Relaxed surfaces of TmAlFe2 (P63/mmc)

Miller indices refer to the conventional cell with roughly a = 5.2 Å, c = 16.3 Å. A slab's termination, or an adsorbate's site, needn't be the most stable one. Unless it was free, the lattice is the bulk crystal's, which may come from another functional.

A (0001) slab with H added as an adsorbate (12 Al, 24 Fe, 1 H and 12 Tm atoms, net moment 0.6 μB), relaxed in RPBE with the first 39 atoms held:
49
Lattice="5.21 0 0 0 9.024 0 0 0 31.864" pbc="T T F"
Al 0 9.022 6.509
Tm 2.605 1.625 7.045
Tm 0 5.942 7.092
Fe 0 1.555 8.479
Fe 1.298 3.781 8.549
Fe 3.913 3.781 8.549
Fe 2.605 5.998 8.522
Fe 1.325 8.253 8.47
Fe 3.885 8.253 8.47
Tm 2.605 1.506 10.452
Tm 0 6.009 10.478
Al 2.605 7.534 10.538
Al 0 9.021 10.521
Al 0 2.993 10.566
Al 2.605 4.51 10.586
Fe 0 1.513 12.589
Fe 1.272 3.744 12.604
Fe 3.938 3.744 12.604
Fe 2.605 6.051 12.595
Fe 1.315 8.262 12.584
Fe 3.895 8.262 12.584
Tm 2.605 1.507 13.968
Tm 0 6.012 13.982
Al 0 0.001 14.683
Al 2.605 4.511 14.682
Tm 0 3.005 15.397
Tm 2.605 7.524 15.382
Fe 1.333 0.769 16.76
Fe 3.877 0.769 16.76
Fe 2.605 3 16.776
Fe 1.29 5.274 16.78
Fe 3.92 5.274 16.78
Fe 0 7.484 16.768
Al 0 0.002 18.778
Al 2.605 1.519 18.798
Al 2.605 4.514 18.843
Al 0 6.002 18.826
Tm 0 3.006 18.913
Tm 2.605 7.527 18.886
Fe 1.304 0.732 20.807
Fe 3.906 0.732 20.807
Fe 0 7.549 20.832
Fe 2.605 2.962 20.877
Fe 1.291 5.281 20.908
Fe 3.919 5.281 20.908
H 0 6.086 21.854
Tm 0 2.845 22.314
Tm 2.605 7.628 22.256
Al 2.605 4.478 22.863

A (0001) slab with H added as an adsorbate (12 Al, 24 Fe, 1 H and 12 Tm atoms, net moment 0.6 μB), relaxed in RPBE with the first 39 atoms held:
49
Lattice="5.21 0 0 0 9.024 0 0 0 31.864" pbc="T T F"
Al 0 9.022 6.509
Tm 2.605 1.625 7.045
Tm 0 5.942 7.092
Fe 0 1.555 8.479
Fe 1.298 3.781 8.549
Fe 3.913 3.781 8.549
Fe 2.605 5.998 8.522
Fe 1.325 8.253 8.47
Fe 3.885 8.253 8.47
Tm 2.605 1.506 10.452
Tm 0 6.009 10.478
Al 2.605 7.534 10.538
Al 0 9.021 10.521
Al 0 2.993 10.566
Al 2.605 4.51 10.586
Fe 0 1.513 12.589
Fe 1.272 3.744 12.604
Fe 3.938 3.744 12.604
Fe 2.605 6.051 12.595
Fe 1.315 8.262 12.584
Fe 3.895 8.262 12.584
Tm 2.605 1.507 13.968
Tm 0 6.012 13.982
Al 0 0.001 14.683
Al 2.605 4.511 14.682
Tm 0 3.005 15.397
Tm 2.605 7.524 15.382
Fe 1.333 0.769 16.76
Fe 3.877 0.769 16.76
Fe 2.605 3 16.776
Fe 1.29 5.274 16.78
Fe 3.92 5.274 16.78
Fe 0 7.484 16.768
Al 0 0.002 18.778
Al 2.605 1.519 18.798
Al 2.605 4.514 18.843
Al 0 6.002 18.826
Tm 0 3.006 18.913
Tm 2.605 7.527 18.886
Fe 1.304 0.737 20.802
Fe 3.906 0.737 20.802
Fe 0 7.569 20.837
Fe 2.605 2.936 20.888
Fe 1.308 5.295 20.899
Fe 3.902 5.295 20.899
H 0 5.201 21.999
Tm 0 2.886 22.315
Tm 2.605 7.613 22.25
Al 2.605 4.492 22.857

A (0001) slab with OH added as an adsorbate (12 Al, 24 Fe, 1 H, 1 O and 12 Tm atoms, net moment 0.4 μB), relaxed in RPBE with the first 39 atoms held:
50
Lattice="5.21 0 0 0 9.024 0 0 0 31.864" pbc="T T F"
Al 0 9.022 6.509
Tm 2.605 1.625 7.045
Tm 0 5.942 7.092
Fe 0 1.555 8.479
Fe 1.298 3.781 8.549
Fe 3.913 3.781 8.549
Fe 2.605 5.998 8.522
Fe 1.325 8.253 8.47
Fe 3.885 8.253 8.47
Tm 2.605 1.506 10.452
Tm 0 6.009 10.478
Al 2.605 7.534 10.538
Al 0 9.021 10.521
Al 0 2.993 10.566
Al 2.605 4.51 10.586
Fe 0 1.513 12.589
Fe 1.272 3.744 12.604
Fe 3.938 3.744 12.604
Fe 2.605 6.051 12.595
Fe 1.315 8.262 12.584
Fe 3.895 8.262 12.584
Tm 2.605 1.507 13.968
Tm 0 6.012 13.982
Al 0 0.001 14.683
Al 2.605 4.511 14.682
Tm 0 3.005 15.397
Tm 2.605 7.524 15.382
Fe 1.333 0.769 16.76
Fe 3.877 0.769 16.76
Fe 2.605 3 16.776
Fe 1.29 5.274 16.78
Fe 3.92 5.274 16.78
Fe 0 7.484 16.768
Al 0 0.002 18.778
Al 2.605 1.519 18.798
Al 2.605 4.514 18.843
Al 0 6.002 18.826
Tm 0 3.006 18.913
Tm 2.605 7.527 18.886
Fe 1.311 0.726 20.816
Fe 3.909 0.732 20.812
Fe 0.012 7.529 20.845
Fe 2.605 2.967 20.944
Fe 1.265 5.285 20.871
Fe 3.941 5.293 20.881
Tm 0.005 2.872 22.291
Tm 2.632 7.57 22.351
Al 2.615 4.631 22.861
O 2.583 6.068 24.117
H 1.828 6.045 24.73

A (0001) slab (12 Al, 24 Fe and 12 Tm atoms), relaxed in RPBE with the first 39 atoms held:
48
Lattice="5.21 0 0 0 9.024 0 0 0 31.864" pbc="T T F"
Al 0 9.022 6.509
Tm 2.605 1.625 7.045
Tm 0 5.942 7.092
Fe 0 1.555 8.479
Fe 1.298 3.781 8.549
Fe 3.913 3.781 8.549
Fe 2.605 5.998 8.522
Fe 1.325 8.253 8.47
Fe 3.885 8.253 8.47
Tm 2.605 1.506 10.452
Tm 0 6.009 10.478
Al 2.605 7.534 10.538
Al 0 9.021 10.521
Al 0 2.993 10.566
Al 2.605 4.51 10.586
Fe 0 1.513 12.589
Fe 1.272 3.744 12.604
Fe 3.938 3.744 12.604
Fe 2.605 6.051 12.595
Fe 1.315 8.262 12.584
Fe 3.895 8.262 12.584
Tm 2.605 1.507 13.968
Tm 0 6.012 13.982
Al 0 0.001 14.683
Al 2.605 4.511 14.682
Tm 0 3.005 15.397
Tm 2.605 7.524 15.382
Fe 1.333 0.769 16.76
Fe 3.877 0.769 16.76
Fe 2.605 3 16.776
Fe 1.29 5.274 16.78
Fe 3.92 5.274 16.78
Fe 0 7.484 16.768
Al 0 0.002 18.778
Al 2.605 1.519 18.798
Al 2.605 4.514 18.843
Al 0 6.002 18.826
Tm 0 3.006 18.913
Tm 2.605 7.527 18.886
Fe 1.307 0.73 20.815
Fe 3.903 0.73 20.815
Fe 0 7.539 20.842
Fe 2.605 2.959 20.883
Fe 1.281 5.282 20.892
Fe 3.929 5.282 20.892
Tm 0 2.889 22.319
Tm 2.605 7.591 22.272
Al 2.605 4.516 22.852
